Relaxed structures: Pnma MoO3(100) on Fm-3m Mg2Ge(111)

6 cells of MoO3(100) on 5 of Mg2Ge(111), with [001] along [1-21]; the film is strained by +1.4% and −0.4% in the plane and −0.5% along its normal. The learned potential PET-MAD placed the film on the substrate, for up to three pairs of terminations. DFT then relaxed up to 6 Å on each side of the interface, with the rest of the substrate held and the rest of the film rigid, and the same atoms of each slab alone.

The interface (35 Ge, 70 Mg, 36 Mo and 108 O atoms), relaxed in r2SCAN+rVV10:
249
Lattice="0 7.7679 0 -11.2121 -3.884 0 0 0 60.48" pbc="T T F"
Mg -6.728 -1.293 7.584
Mg -8.97 2.59 7.584
Mg -4.485 2.59 7.584
Mg -0.001 2.59 7.584
Mg -2.243 6.474 7.584
Ge -8.971 0 8.286
Ge -4.486 0 8.286
Ge -0.002 0 8.286
Ge -6.729 3.884 8.286
Ge -2.244 3.884 8.286
Mg -8.969 -2.589 9.285
Mg -6.726 1.295 9.285
Mg -2.242 1.295 9.285
Mg -4.484 5.179 9.285
Mg 0.001 5.179 9.285
Mg -8.968 0 11.083
Mg -4.484 0 11.083
Mg -11.211 3.884 11.083
Mg -6.726 3.884 11.083
Mg -2.241 3.884 11.083
Ge -8.97 -2.589 12.024
Ge -6.727 1.295 12.024
Ge -2.242 1.295 12.024
Ge -4.485 5.179 12.024
Ge 0 5.179 12.024
Mg -6.727 -1.295 12.924
Mg -8.97 2.589 12.924
Mg -4.485 2.589 12.924
Mg 0 2.589 12.924
Mg -2.242 6.473 12.924
Mg -8.97 -2.589 14.755
Mg -6.727 1.295 14.755
Mg -2.242 1.295 14.755
Mg -4.485 5.179 14.755
Mg 0 5.179 14.755
Ge -6.727 -1.295 15.67
Ge -8.97 2.589 15.67
Ge -4.485 2.589 15.67
Ge 0 2.589 15.67
Ge -2.242 6.473 15.67
Mg -8.97 0 16.585
Mg -4.485 0 16.585
Mg 0 0 16.585
Mg -6.727 3.884 16.585
Mg -2.242 3.884 16.585
Mg -6.727 -1.295 18.416
Mg -8.97 2.589 18.416
Mg -4.485 2.589 18.416
Mg 0 2.589 18.416
Mg -2.242 6.473 18.416
Ge -8.97 0 19.332
Ge -4.485 0 19.332
Ge 0 0 19.332
Ge -6.727 3.884 19.332
Ge -2.242 3.884 19.332
Mg -8.97 -2.589 20.247
Mg -6.727 1.295 20.247
Mg -2.242 1.295 20.247
Mg -4.485 5.179 20.247
Mg 0 5.179 20.247
Mg -8.97 0 22.078
Mg -4.485 0 22.078
Mg 0 0 22.078
Mg -6.727 3.884 22.078
Mg -2.242 3.884 22.078
Ge -8.97 -2.589 22.994
Ge -6.727 1.295 22.994
Ge -2.242 1.295 22.994
Ge -4.485 5.179 22.994
Ge 0 5.179 22.994
Mg -6.727 -1.295 23.909
Mg -8.97 2.589 23.909
Mg -4.485 2.589 23.909
Mg 0 2.589 23.909
Mg -2.242 6.473 23.909
Mg -8.97 -2.589 25.74
Mg -6.727 1.295 25.74
Mg -2.242 1.295 25.74
Mg -4.485 5.179 25.74
Mg 0 5.179 25.74
Ge -8.962 2.588 26.64
Ge -4.49 2.589 26.639
Ge -0.004 2.591 26.642
Ge -2.238 6.476 26.64
Ge -6.727 -1.284 26.666
Mg -8.977 0.001 27.643
Mg -4.474 0.001 27.643
Mg -11.192 3.878 27.616
Mg -6.725 3.902 27.635
Mg -2.259 3.881 27.614
Mg -0.026 2.571 29.435
Mg -2.231 6.46 29.437
Mg -6.733 -1.223 29.514
Mg -8.944 2.541 29.459
Mg -4.52 2.541 29.457
Ge -11.19 3.871 30.327
Ge -6.729 3.884 30.342
Ge -2.274 3.867 30.324
Ge -9.02 0.021 30.391
Ge -4.452 0.028 30.393
Mg -8.962 -2.555 31.35
Mg -4.49 5.215 31.348
Mg -2.151 1.339 31.465
Mg -0.093 5.22 31.463
Mg -6.711 1.583 31.91
O -8.624 -2.408 33.257
O -1.341 1.526 33.256
O -8.221 1.6 33.291
O -5.212 1.607 33.292
O -4.819 5.348 33.257
O -0.904 5.407 33.254
Mo -8.598 -2.508 34.986
Mo -8.56 1.388 34.99
Mo -4.884 1.373 34.993
Mo -1.141 1.715 34.977
Mo -4.848 5.244 34.986
Mo -1.094 5.598 34.975
O -8.587 -0.41 35.08
O -4.846 -0.414 35.065
O -1.119 3.487 35.109
O -1.125 7.371 35.105
O -8.59 3.472 35.158
O -4.838 3.467 35.154
O -10.482 -2.361 35.387
O -10.429 1.545 35.419
O -3.021 1.543 35.432
O -6.716 5.402 35.433
O -2.969 5.409 35.397
O -6.716 1.496 35.556
O -8.604 -2.37 37.226
O -8.599 1.495 37.238
O -4.846 1.49 37.24
O -1.124 1.512 37.202
O -4.841 5.397 37.228
O -1.108 5.396 37.202
O -10.475 -0.459 37.577
O -6.724 -0.465 37.583
O -2.973 -0.461 37.579
O -10.47 3.431 37.575
O -6.723 3.435 37.585
O -2.978 3.43 37.577
Mo -10.465 -2.575 37.797
Mo -10.459 1.304 37.798
Mo -6.723 1.302 37.8
Mo -2.986 1.302 37.798
Mo -6.722 5.199 37.799
Mo -2.979 5.191 37.797
O -10.46 -2.437 39.459
O -10.46 1.447 39.459
O -6.723 1.447 39.459
O -2.985 1.447 39.459
O -6.723 5.33 39.459
O -2.985 5.33 39.459
O -8.593 -0.496 40.059
O -4.855 -0.496 40.059
O -8.593 3.388 40.059
O -4.855 3.388 40.059
O -1.118 3.388 40.059
O -1.118 7.272 40.059
Mo -8.592 -0.655 41.725
Mo -4.855 -0.655 41.725
Mo -8.592 3.229 41.725
Mo -4.855 3.229 41.725
Mo -1.117 3.229 41.725
Mo -1.117 7.113 41.725
O -8.591 -2.392 41.947
O -8.591 1.492 41.947
O -4.854 1.492 41.947
O -1.116 1.492 41.947
O -4.854 5.376 41.947
O -1.116 5.376 41.947
O -10.46 -0.376 42.231
O -6.723 -0.376 42.231
O -2.985 -0.376 42.231
O -10.46 3.508 42.231
O -6.723 3.508 42.231
O -2.985 3.508 42.231
O -8.598 -0.362 44.062
O -4.86 -0.362 44.062
O -1.123 -0.362 44.062
O -8.598 3.522 44.062
O -4.86 3.522 44.062
O -1.123 3.522 44.062
O -10.466 -2.23 44.346
O -6.729 -2.23 44.346
O -10.466 1.654 44.346
O -6.729 1.654 44.346
O -2.991 1.654 44.346
O -2.991 5.538 44.346
Mo -10.466 -0.083 44.568
Mo -6.729 -0.082 44.568
Mo -2.991 -0.083 44.568
Mo -10.466 3.801 44.568
Mo -6.729 3.801 44.568
Mo -2.991 3.801 44.568
O -10.464 -0.241 46.234
O -6.727 -0.241 46.234
O -2.989 -0.241 46.234
O -10.464 3.643 46.234
O -6.727 3.643 46.234
O -2.989 3.643 46.234
O -8.595 -2.182 46.828
O -8.595 1.702 46.828
O -4.858 1.702 46.828
O -1.121 1.702 46.828
O -4.858 5.586 46.828
O -1.121 5.586 46.828
Mo -8.596 -2.028 48.492
Mo -8.596 1.856 48.492
Mo -4.858 1.856 48.492
Mo -1.121 1.856 48.492
Mo -4.858 5.74 48.492
Mo -1.121 5.74 48.492
O -8.603 -0.296 48.722
O -4.866 -0.296 48.722
O -1.129 -0.296 48.722
O -8.603 3.588 48.722
O -4.866 3.588 48.722
O -1.129 3.588 48.722
O -10.471 -2.297 48.996
O -6.733 -2.297 48.996
O -10.471 1.586 48.996
O -6.733 1.586 48.996
O -2.996 1.586 48.996
O -2.996 5.47 48.996
O -8.602 -2.295 50.84
O -8.602 1.589 50.84
O -4.864 1.589 50.84
O -1.127 1.589 50.84
O -4.864 5.473 50.84
O -1.127 5.473 50.84
O -10.471 -0.422 51.137
O -6.733 -0.422 51.137
O -2.996 -0.422 51.137
O -10.471 3.462 51.137
O -6.733 3.462 51.137
O -2.996 3.462 51.137
Mo -10.468 -2.57 51.357
Mo -10.468 1.314 51.357
Mo -6.73 1.314 51.357
Mo -2.993 1.314 51.357
Mo -6.73 5.198 51.357
Mo -2.993 5.198 51.357
O -10.469 -2.406 53.014
O -10.469 1.478 53.014
O -6.731 1.478 53.014
O -2.994 1.478 53.014
O -6.731 5.362 53.014
O -2.994 5.362 53.014

The strained slab of Pnma MoO3(100) alone (36 Mo and 108 O atoms), relaxed in r2SCAN+rVV10:
144
Lattice="0 7.7679 0 -11.2121 -3.884 0 0 0 33.6" pbc="T T F"
O -8.606 -2.251 7.007
O -8.606 1.634 7.007
O -4.872 1.613 6.999
O -1.128 1.612 7
O -4.872 5.495 7
O -1.128 5.495 7
Mo -8.606 -2.089 8.665
Mo -8.606 1.795 8.664
Mo -4.871 1.775 8.656
Mo -1.129 1.775 8.657
Mo -4.87 5.659 8.657
Mo -1.129 5.659 8.657
O -8.607 -0.351 8.884
O -4.869 -0.369 8.877
O -1.13 -0.369 8.876
O -8.606 3.532 8.884
O -4.87 3.515 8.877
O -1.13 3.515 8.877
O -10.473 -2.365 9.175
O -10.473 1.52 9.175
O -6.738 1.52 9.174
O -3 1.527 9.171
O -6.738 5.404 9.175
O -3 5.411 9.172
O -8.606 -2.36 11.009
O -8.606 1.523 11.009
O -4.871 1.502 11.005
O -1.129 1.501 11.005
O -4.871 5.385 11.005
O -1.129 5.386 11.006
O -10.472 -0.479 11.305
O -6.739 -0.479 11.305
O -3 -0.441 11.317
O -10.473 3.405 11.305
O -6.74 3.405 11.305
O -3 3.442 11.317
Mo -10.474 -2.629 11.519
Mo -10.474 1.255 11.519
Mo -6.738 1.255 11.519
Mo -3 1.701 11.525
Mo -6.738 5.139 11.519
Mo -3 5.585 11.525
O -10.474 -2.425 13.177
O -10.474 1.459 13.177
O -6.737 1.459 13.177
O -2.999 1.459 13.177
O -6.737 5.343 13.177
O -2.999 5.343 13.177
O -8.607 -0.484 13.776
O -4.869 -0.484 13.776
O -8.607 3.4 13.776
O -4.869 3.4 13.776
O -1.132 3.4 13.776
O -1.132 7.284 13.776
Mo -8.606 -0.643 15.442
Mo -4.868 -0.643 15.442
Mo -8.606 3.241 15.442
Mo -4.868 3.241 15.442
Mo -1.131 3.241 15.442
Mo -1.131 7.125 15.442
O -8.605 -2.38 15.664
O -8.605 1.504 15.664
O -4.867 1.504 15.664
O -1.13 1.504 15.664
O -4.867 5.388 15.664
O -1.13 5.388 15.664
O -10.474 -0.364 15.948
O -6.736 -0.364 15.948
O -2.999 -0.364 15.948
O -10.474 3.52 15.948
O -6.736 3.52 15.948
O -2.999 3.52 15.948
O -8.611 -0.349 17.779
O -4.874 -0.349 17.779
O -1.137 -0.349 17.779
O -8.611 3.535 17.779
O -4.874 3.535 17.779
O -1.137 3.535 17.779
O -10.48 -2.217 18.063
O -6.742 -2.217 18.063
O -10.48 1.667 18.063
O -6.742 1.667 18.063
O -3.005 1.667 18.063
O -3.005 5.551 18.063
Mo -10.48 -0.07 18.286
Mo -6.743 -0.07 18.286
Mo -3.005 -0.07 18.286
Mo -10.48 3.814 18.286
Mo -6.743 3.814 18.286
Mo -3.005 3.814 18.286
O -10.478 -0.229 19.952
O -6.74 -0.229 19.952
O -3.003 -0.229 19.952
O -10.478 3.655 19.952
O -6.74 3.655 19.952
O -3.003 3.655 19.952
O -8.609 -2.17 20.545
O -8.609 1.714 20.545
O -4.872 1.714 20.545
O -1.135 1.714 20.545
O -4.872 5.598 20.545
O -1.135 5.598 20.545
Mo -8.61 -2.016 22.21
Mo -8.61 1.868 22.21
Mo -4.872 1.868 22.21
Mo -1.135 1.868 22.21
Mo -4.872 5.752 22.21
Mo -1.135 5.752 22.21
O -8.617 -0.283 22.439
O -4.88 -0.283 22.439
O -1.142 -0.283 22.439
O -8.617 3.601 22.439
O -4.88 3.601 22.439
O -1.142 3.601 22.439
O -10.485 -2.285 22.714
O -6.747 -2.285 22.714
O -10.485 1.599 22.714
O -6.747 1.599 22.714
O -3.01 1.599 22.714
O -3.01 5.483 22.714
O -8.616 -2.283 24.558
O -8.616 1.601 24.558
O -4.878 1.601 24.558
O -1.141 1.601 24.558
O -4.878 5.485 24.558
O -1.141 5.485 24.558
O -10.485 -0.41 24.855
O -6.747 -0.41 24.855
O -3.01 -0.41 24.855
O -10.485 3.474 24.855
O -6.747 3.474 24.855
O -3.01 3.474 24.855
Mo -10.481 -2.558 25.075
Mo -10.481 1.326 25.075
Mo -6.744 1.326 25.075
Mo -3.007 1.326 25.075
Mo -6.744 5.21 25.075
Mo -3.007 5.21 25.075
O -10.482 -2.393 26.732
O -10.482 1.491 26.732
O -6.745 1.491 26.732
O -3.008 1.491 26.732
O -6.745 5.375 26.732
O -3.008 5.375 26.732
